Relaxed structures from a DFT study of HCl adsorbed on Co(0001), with a full layer of H in fcc hollows

They can include metastable forms and reference structures, such as a clean host or a free molecule. Learned potentials proposed many of the starting structures, and made any amorphous part.

A slab (ClCo64H17, net moment 115.7 μB), relaxed in r2SCAN+rVV10 with the first 32 atoms held:
82
Lattice="9.8533 0 0 -4.9267 8.5332 0 0 0 24" pbc="T T F"
Co 0 1.422 5
Co 2.463 1.422 5
Co 4.927 1.422 5
Co 7.39 1.422 5
Co -1.232 3.555 5
Co 1.232 3.555 5
Co 3.695 3.555 5
Co 6.158 3.555 5
Co -2.463 5.689 5
Co 0 5.689 5
Co 2.463 5.689 5
Co 4.927 5.689 5
Co -3.695 7.822 5
Co -1.232 7.822 5
Co 1.232 7.822 5
Co 3.695 7.822 5
Co 1.232 0.711 7.001
Co 3.695 0.711 7.001
Co 6.158 0.711 7.001
Co 8.622 0.711 7.001
Co 0 2.844 7.001
Co 2.463 2.844 7.001
Co 4.927 2.844 7.001
Co 7.39 2.844 7.001
Co -1.232 4.978 7.001
Co 1.232 4.978 7.001
Co 3.695 4.978 7.001
Co 6.158 4.978 7.001
Co -2.463 7.111 7.001
Co 0 7.111 7.001
Co 2.463 7.111 7.001
Co 4.927 7.111 7.001
Co -0.025 1.436 9.055
Co 2.438 1.437 9.054
Co 4.902 1.436 9.054
Co 7.366 1.436 9.054
Co -1.256 3.57 9.054
Co 1.207 3.569 9.054
Co 3.67 3.57 9.053
Co 6.134 3.57 9.053
Co -2.487 5.704 9.053
Co -0.025 5.704 9.053
Co 2.439 5.704 9.054
Co 4.902 5.703 9.053
Co -3.72 7.836 9.054
Co -1.256 7.836 9.054
Co 1.207 7.837 9.054
Co 3.67 7.837 9.054
Co 1.208 0.727 11.037
Co 3.671 0.721 11.031
Co 6.133 0.727 11.038
Co 8.598 0.725 11.035
Co -0.023 2.857 11.034
Co 2.437 2.86 11.041
Co 4.905 2.855 11.029
Co 7.364 2.859 11.039
Co -1.258 4.992 11.037
Co 1.206 4.993 11.031
Co 3.667 4.994 11.035
Co 6.141 4.994 11.029
Co -2.487 7.125 11.036
Co -0.025 7.126 11.037
Co 2.441 7.125 11.035
Co 4.901 7.124 11.037
H 4.91 4.285 11.94
H 2.442 0.011 11.96
H 4.907 0.012 11.963
H 7.369 0.012 11.959
H 9.833 0.012 11.96
H 1.215 2.147 11.968
H 3.67 2.142 11.953
H 6.138 2.146 11.967
H 8.6 2.146 11.959
H -0.024 4.28 11.957
H 2.44 4.278 11.963
H 7.37 4.278 11.964
H -1.252 6.412 11.961
H 1.209 6.414 11.958
H 3.675 6.409 11.967
H 6.137 6.413 11.96
H 3.518 3.668 13.729
Cl 3.872 3.701 14.964

A slab (ClCo64H17, net moment 115.7 μB), relaxed in r2SCAN+rVV10 with the first 32 atoms held:
82
Lattice="9.8533 0 0 -4.9267 8.5332 0 0 0 24" pbc="T T F"
Co 0 1.422 5
Co 2.463 1.422 5
Co 4.927 1.422 5
Co 7.39 1.422 5
Co -1.232 3.555 5
Co 1.232 3.555 5
Co 3.695 3.555 5
Co 6.158 3.555 5
Co -2.463 5.689 5
Co 0 5.689 5
Co 2.463 5.689 5
Co 4.927 5.689 5
Co -3.695 7.822 5
Co -1.232 7.822 5
Co 1.232 7.822 5
Co 3.695 7.822 5
Co 1.232 0.711 7.001
Co 3.695 0.711 7.001
Co 6.158 0.711 7.001
Co 8.622 0.711 7.001
Co 0 2.844 7.001
Co 2.463 2.844 7.001
Co 4.927 2.844 7.001
Co 7.39 2.844 7.001
Co -1.232 4.978 7.001
Co 1.232 4.978 7.001
Co 3.695 4.978 7.001
Co 6.158 4.978 7.001
Co -2.463 7.111 7.001
Co 0 7.111 7.001
Co 2.463 7.111 7.001
Co 4.927 7.111 7.001
Co -0.026 1.437 9.053
Co 2.439 1.437 9.053
Co 4.902 1.437 9.053
Co 7.364 1.437 9.053
Co -1.257 3.57 9.054
Co 1.206 3.571 9.054
Co 3.67 3.57 9.054
Co 6.133 3.57 9.053
Co -2.489 5.703 9.054
Co -0.025 5.703 9.055
Co 2.438 5.703 9.055
Co 4.901 5.703 9.054
Co -3.72 7.836 9.053
Co -1.257 7.836 9.053
Co 1.206 7.837 9.054
Co 3.67 7.836 9.053
Co 1.208 0.73 11.026
Co 3.675 0.728 11.031
Co 6.134 0.725 11.036
Co 8.592 0.729 11.031
Co -0.025 2.857 11.039
Co 2.438 2.858 11.037
Co 4.901 2.857 11.035
Co 7.367 2.857 11.036
Co -1.255 4.993 11.034
Co 1.208 4.992 11.036
Co 3.669 4.993 11.035
Co 6.133 4.993 11.034
Co -2.489 7.122 11.039
Co -0.026 7.125 11.036
Co 2.44 7.125 11.037
Co 4.904 7.12 11.038
H 2.451 0.011 11.945
H 9.824 0.011 11.941
H 4.906 0.013 11.961
H 7.368 0.013 11.961
H 1.21 2.148 11.963
H 3.672 2.145 11.961
H 6.137 2.146 11.96
H 8.602 2.146 11.966
H -0.021 4.278 11.96
H 2.442 4.279 11.961
H 4.905 4.277 11.958
H 7.368 4.276 11.957
H -1.256 6.415 11.965
H 1.21 6.413 11.96
H 3.676 6.415 11.966
H 6.138 6.414 11.973
H -3.712 7.618 13.818
Cl -3.714 8.267 14.928

A slab (ClCo64H17, net moment 115.7 μB), relaxed in r2SCAN+rVV10 with the first 32 atoms held:
82
Lattice="9.8533 0 0 -4.9267 8.5332 0 0 0 24" pbc="T T F"
Co 0 1.422 5
Co 2.463 1.422 5
Co 4.927 1.422 5
Co 7.39 1.422 5
Co -1.232 3.555 5
Co 1.232 3.555 5
Co 3.695 3.555 5
Co 6.158 3.555 5
Co -2.463 5.689 5
Co 0 5.689 5
Co 2.463 5.689 5
Co 4.927 5.689 5
Co -3.695 7.822 5
Co -1.232 7.822 5
Co 1.232 7.822 5
Co 3.695 7.822 5
Co 1.232 0.711 7.001
Co 3.695 0.711 7.001
Co 6.158 0.711 7.001
Co 8.622 0.711 7.001
Co 0 2.844 7.001
Co 2.463 2.844 7.001
Co 4.927 2.844 7.001
Co 7.39 2.844 7.001
Co -1.232 4.978 7.001
Co 1.232 4.978 7.001
Co 3.695 4.978 7.001
Co 6.158 4.978 7.001
Co -2.463 7.111 7.001
Co 0 7.111 7.001
Co 2.463 7.111 7.001
Co 4.927 7.111 7.001
Co -0.025 1.437 9.053
Co 2.438 1.438 9.054
Co 4.902 1.437 9.053
Co 7.364 1.438 9.053
Co -1.257 3.571 9.054
Co 1.206 3.571 9.055
Co 3.67 3.571 9.054
Co 6.133 3.57 9.053
Co -2.489 5.704 9.054
Co -0.025 5.704 9.055
Co 2.438 5.704 9.054
Co 4.901 5.703 9.053
Co -3.72 7.838 9.053
Co -1.257 7.837 9.054
Co 1.206 7.837 9.054
Co 3.669 7.837 9.053
Co 1.212 0.728 11.037
Co 3.671 0.727 11.032
Co 6.136 0.725 11.037
Co 8.591 0.729 11.029
Co -0.024 2.858 11.036
Co 2.437 2.859 11.036
Co 4.903 2.86 11.035
Co 7.366 2.86 11.036
Co -1.257 4.994 11.037
Co 1.207 4.992 11.035
Co 3.67 4.994 11.038
Co 6.134 4.988 11.032
Co -2.486 7.127 11.039
Co -0.025 7.125 11.034
Co 2.44 7.127 11.039
Co 4.9 7.122 11.027
H 9.829 0.021 11.939
H 2.442 0.015 11.967
H 4.907 0.014 11.958
H 7.369 0.011 11.966
H 1.209 2.142 11.967
H 3.676 2.148 11.958
H 6.137 2.147 11.96
H 8.599 2.147 11.96
H -0.022 4.279 11.96
H 2.442 4.279 11.962
H 4.905 4.28 11.961
H 7.369 4.278 11.962
H -1.256 6.414 11.966
H 1.211 6.413 11.96
H 3.672 6.413 11.964
H 6.141 6.408 11.951
H -3.578 8.14 13.785
Cl -4.053 7.888 14.952

A slab (ClCo64H17, net moment 115.7 μB), relaxed in r2SCAN+rVV10 with the first 32 atoms held:
82
Lattice="9.8533 0 0 -4.9267 8.5332 0 0 0 24" pbc="T T F"
Co 0 1.422 5
Co 2.463 1.422 5
Co 4.927 1.422 5
Co 7.39 1.422 5
Co -1.232 3.555 5
Co 1.232 3.555 5
Co 3.695 3.555 5
Co 6.158 3.555 5
Co -2.463 5.689 5
Co 0 5.689 5
Co 2.463 5.689 5
Co 4.927 5.689 5
Co -3.695 7.822 5
Co -1.232 7.822 5
Co 1.232 7.822 5
Co 3.695 7.822 5
Co 1.232 0.711 7.001
Co 3.695 0.711 7.001
Co 6.158 0.711 7.001
Co 8.622 0.711 7.001
Co 0 2.844 7.001
Co 2.463 2.844 7.001
Co 4.927 2.844 7.001
Co 7.39 2.844 7.001
Co -1.232 4.978 7.001
Co 1.232 4.978 7.001
Co 3.695 4.978 7.001
Co 6.158 4.978 7.001
Co -2.463 7.111 7.001
Co 0 7.111 7.001
Co 2.463 7.111 7.001
Co 4.927 7.111 7.001
Co -0.024 1.436 9.053
Co 2.438 1.436 9.053
Co 4.902 1.436 9.055
Co 7.364 1.437 9.054
Co -1.257 3.571 9.054
Co 1.207 3.57 9.053
Co 3.671 3.57 9.054
Co 6.133 3.57 9.054
Co -2.488 5.703 9.055
Co -0.025 5.703 9.055
Co 2.438 5.703 9.054
Co 4.902 5.702 9.054
Co -3.72 7.837 9.053
Co -1.257 7.836 9.054
Co 1.207 7.836 9.055
Co 3.67 7.836 9.053
Co 1.21 0.724 11.04
Co 3.67 0.725 11.036
Co 6.134 0.724 11.038
Co 8.594 0.727 11.031
Co -0.027 2.86 11.031
Co 2.441 2.86 11.031
Co 4.904 2.859 11.035
Co 7.365 2.859 11.037
Co -1.255 4.992 11.038
Co 1.207 4.99 11.037
Co 3.67 4.992 11.037
Co 6.135 4.99 11.035
Co -2.488 7.125 11.036
Co -0.025 7.125 11.035
Co 2.44 7.126 11.037
Co 4.902 7.122 11.031
H 2.435 0.016 11.967
H 4.906 0.013 11.963
H 7.369 0.011 11.963
H 9.836 0.015 11.95
H 1.21 2.14 11.953
H 3.677 2.147 11.958
H 6.137 2.145 11.961
H 8.599 2.146 11.959
H -0.021 4.279 11.963
H 2.442 4.278 11.963
H 4.906 4.279 11.96
H 7.369 4.279 11.961
H -1.253 6.412 11.962
H 1.211 6.412 11.958
H 3.674 6.413 11.963
H 6.137 6.409 11.958
H 1.081 0.791 13.745
Cl 0.838 0.886 15.005

A slab (ClCo64H17, net moment 98.7 μB), relaxed in rev-vdW-DF2 with the first 32 atoms held:
82
Lattice="9.8918 0 0 -4.9459 8.5665 0 0 0 24.0936" pbc="T T F"
Co 0 1.428 5.02
Co 2.473 1.428 5.02
Co 4.946 1.428 5.02
Co 7.419 1.428 5.02
Co -1.237 3.569 5.02
Co 1.237 3.569 5.02
Co 3.709 3.569 5.02
Co 6.182 3.569 5.02
Co -2.473 5.711 5.02
Co 0 5.711 5.02
Co 2.473 5.711 5.02
Co 4.946 5.711 5.02
Co -3.709 7.853 5.02
Co -1.237 7.853 5.02
Co 1.237 7.853 5.02
Co 3.709 7.853 5.02
Co 1.237 0.714 7.028
Co 3.709 0.714 7.028
Co 6.182 0.714 7.028
Co 8.656 0.714 7.028
Co 0 2.855 7.028
Co 2.473 2.855 7.028
Co 4.946 2.855 7.028
Co 7.419 2.855 7.028
Co -1.237 4.997 7.028
Co 1.237 4.997 7.028
Co 3.709 4.997 7.028
Co 6.182 4.997 7.028
Co -2.473 7.139 7.028
Co 0 7.139 7.028
Co 2.473 7.139 7.028
Co 4.946 7.139 7.028
Co -0.001 1.428 9.048
Co 2.471 1.429 9.047
Co 4.945 1.429 9.047
Co 7.418 1.428 9.048
Co -1.238 3.57 9.048
Co 1.235 3.57 9.047
Co 3.708 3.57 9.047
Co 6.181 3.57 9.047
Co -2.474 5.712 9.047
Co -0.002 5.712 9.047
Co 2.472 5.712 9.047
Co 4.944 5.712 9.047
Co -3.711 7.854 9.048
Co -1.238 7.853 9.047
Co 1.235 7.854 9.048
Co 3.708 7.854 9.048
Co 1.234 0.715 11.03
Co 3.707 0.712 11.026
Co 6.18 0.715 11.03
Co 8.653 0.715 11.03
Co -0.002 2.857 11.03
Co 2.47 2.856 11.029
Co 4.945 2.856 11.028
Co 7.417 2.857 11.03
Co -1.239 4.998 11.03
Co 1.231 5 11.025
Co 3.707 4.999 11.028
Co 6.183 5 11.026
Co -2.475 7.14 11.029
Co -0.002 7.14 11.03
Co 2.471 7.14 11.03
Co 4.944 7.14 11.03
H 3.703 2.14 11.946
H 2.463 4.288 11.944
H 4.946 4.29 11.944
H 2.468 0.002 11.952
H 4.94 0.003 11.952
H 7.414 0.003 11.952
H 9.886 0.003 11.952
H 1.234 2.146 11.953
H 6.175 2.146 11.954
H 8.65 2.145 11.952
H -0.006 4.287 11.952
H 7.414 4.287 11.952
H -1.242 6.428 11.952
H 1.231 6.428 11.952
H 3.704 6.426 11.953
H 6.178 6.428 11.952
H 3.626 3.573 13.725
Cl 3.714 3.622 15.019

A slab (ClCo64H17, net moment 100.6 μB), relaxed in vdW-DF2 with the first 32 atoms held:
82
Lattice="10.2031 0 0 -5.1016 8.8362 0 0 0 24.852" pbc="T T F"
Co 0 1.472 5.178
Co 2.55 1.472 5.178
Co 5.102 1.472 5.178
Co 7.652 1.472 5.178
Co -1.276 3.681 5.178
Co 1.276 3.681 5.178
Co 3.826 3.681 5.178
Co 6.377 3.681 5.178
Co -2.55 5.891 5.178
Co 0 5.891 5.178
Co 2.55 5.891 5.178
Co 5.102 5.891 5.178
Co -3.826 8.1 5.178
Co -1.276 8.1 5.178
Co 1.276 8.1 5.178
Co 3.826 8.1 5.178
Co 1.276 0.736 7.25
Co 3.826 0.736 7.25
Co 6.377 0.736 7.25
Co 8.928 0.736 7.25
Co 0 2.945 7.25
Co 2.55 2.945 7.25
Co 5.102 2.945 7.25
Co 7.652 2.945 7.25
Co -1.276 5.155 7.25
Co 1.276 5.155 7.25
Co 3.826 5.155 7.25
Co 6.377 5.155 7.25
Co -2.55 7.363 7.25
Co 0 7.363 7.25
Co 2.55 7.363 7.25
Co 5.102 7.363 7.25
Co -0.003 1.474 9.333
Co 2.548 1.474 9.332
Co 5.099 1.474 9.333
Co 7.649 1.474 9.333
Co -1.278 3.683 9.333
Co 1.272 3.684 9.332
Co 3.823 3.683 9.331
Co 6.374 3.684 9.332
Co -2.553 5.893 9.333
Co -0.003 5.893 9.333
Co 2.547 5.893 9.331
Co 5.099 5.893 9.332
Co -3.829 8.101 9.333
Co -1.278 8.101 9.333
Co 1.272 8.102 9.333
Co 3.823 8.102 9.333
Co 1.271 0.739 11.379
Co 3.822 0.738 11.379
Co 6.372 0.74 11.38
Co 8.923 0.739 11.379
Co -0.005 2.948 11.379
Co 2.545 2.946 11.375
Co 5.098 2.947 11.376
Co 7.647 2.948 11.38
Co -1.281 5.157 11.379
Co 1.269 5.158 11.378
Co 3.823 5.159 11.374
Co 6.373 5.158 11.378
Co -2.556 7.366 11.379
Co -0.005 7.367 11.379
Co 2.546 7.367 11.379
Co 5.097 7.367 11.379
H 2.542 0.005 12.27
H 5.093 0.006 12.271
H 7.644 0.005 12.271
H 10.195 0.005 12.27
H 1.269 2.214 12.27
H 3.816 2.214 12.266
H 6.368 2.214 12.272
H 8.919 2.214 12.271
H -0.008 4.424 12.271
H 2.544 4.423 12.267
H 5.092 4.425 12.264
H 7.643 4.423 12.271
H -1.284 6.632 12.27
H 1.266 6.631 12.271
H 3.819 6.63 12.27
H 6.369 6.632 12.27
H 3.044 4.263 14.296
Cl 3.543 4.032 15.466
